Relaxed crystal structures

SrCaSb (I4/mmm), relaxed in r2SCAN+rVV10:
{"group": "I4/mmm", "cell": {"a": 4.869, "c": 17.269}, "sites": [["Sr", "4e", 0, 0, 0.1743], ["Ca", "4c", 0, 0.5, 0], ["Sb", "4e", 0, 0, 0.3693]]}

KSb (P21/c), relaxed in r2SCAN+rVV10:
{"group": "P2_1/c", "cell": {"a": 7.142, "b": 6.934, "c": 13.349, "beta": 114.94}, "sites": [["K", "4e", 0.2203, 0.4011, 0.3312], ["K", "4e", 0.2401, 0.6676, 0.0328], ["Sb", "4e", 0.3208, 0.9008, 0.2874], ["Sb", "4e", 0.3172, 0.1674, 0.1216]]}

BaMgSb (I4/mmm), relaxed in r2SCAN+rVV10:
{"group": "I4/mmm", "cell": {"a": 4.714, "c": 17.539}, "sites": [["Ba", "4e", 0, 0, 0.1681], ["Mg", "4c", 0, 0.5, 0], ["Sb", "4e", 0, 0, 0.3823]]}

NaBa4Sb3 (Pnma), relaxed in r2SCAN+rVV10:
{"group": "Pnma", "cell": {"a": 13.654, "b": 10.604, "c": 8.863}, "sites": [["Ba", "8d", 0.0591, 0.0249, 0.7176], ["Ba", "4c", 0.23, 0.25, 0.328], ["Ba", "4c", 0.2872, 0.25, 0.8433], ["Na", "4c", 0.0133, 0.25, 0.0605], ["Sb", "8d", 0.1699, 0.9961, 0.0706], ["Sb", "4c", 0.9908, 0.25, 0.4473]]}

KBa4Sb3 (Pnma), relaxed in r2SCAN+rVV10:
{"group": "Pnma", "cell": {"a": 13.91, "b": 10.815, "c": 8.852}, "sites": [["Ba", "8d", 0.0665, 0.011, 0.7101], ["Ba", "4c", 0.2204, 0.25, 0.3286], ["Ba", "4c", 0.2866, 0.25, 0.8361], ["K", "4c", 0.0007, 0.25, 0.0264], ["Sb", "8d", 0.1745, 0.9972, 0.0692], ["Sb", "4c", 0.9958, 0.25, 0.4761]]}

CsMg4Sb3 (P4/mmm), relaxed in r2SCAN+rVV10:
{"group": "P4/mmm", "cell": {"a": 4.708, "c": 11.41}, "sites": [["Cs", "1a", 0, 0, 0], ["Mg", "4i", 0, 0.5, 0.3407], ["Sb", "2h", 0.5, 0.5, 0.2063], ["Sb", "1b", 0, 0, 0.5]]}

CsSb (P212121), relaxed in r2SCAN+rVV10:
{"group": "P2_12_12_1", "cell": {"a": 7.602, "b": 7.363, "c": 13.268}, "sites": [["Cs", "4a", 0.4236, 0.9254, 0.0284], ["Cs", "4a", 0.1441, 0.6574, 0.3344], ["Sb", "4a", 0.3141, 0.1583, 0.2781], ["Sb", "4a", 0.4245, 0.4275, 0.134]]}

K2SbAs (P21/c), relaxed in r2SCAN+rVV10:
{"group": "P2_1/c", "cell": {"a": 6.823, "b": 6.709, "c": 12.849, "beta": 113.69}, "sites": [["K", "4e", 0.1951, 0.413, 0.3284], ["K", "4e", 0.2622, 0.6691, 0.0335], ["As", "4e", 0.329, 0.9025, 0.2852], ["Sb", "4e", 0.3271, 0.1695, 0.1289]]}

RbSb (P21/c), relaxed in r2SCAN+rVV10:
{"group": "P2_1/c", "cell": {"a": 7.369, "b": 7.152, "c": 13.832, "beta": 114.19}, "sites": [["Rb", "4e", 0.2155, 0.4042, 0.3333], ["Rb", "4e", 0.2418, 0.6713, 0.0295], ["Sb", "4e", 0.3278, 0.905, 0.284], ["Sb", "4e", 0.3282, 0.1719, 0.1279]]}

Ca4SbAs (I4mm), relaxed in r2SCAN+rVV10:
{"group": "I4mm", "cell": {"a": 4.615, "c": 16.279}, "sites": [["Ca", "4b", 0, 0.5, 0], ["Ca", "2a", 0, 0, 0.1866], ["Ca", "2a", 0, 0, 0.8301], ["As", "2a", 0, 0, 0.3719], ["Sb", "2a", 0, 0, 0.6409]]}
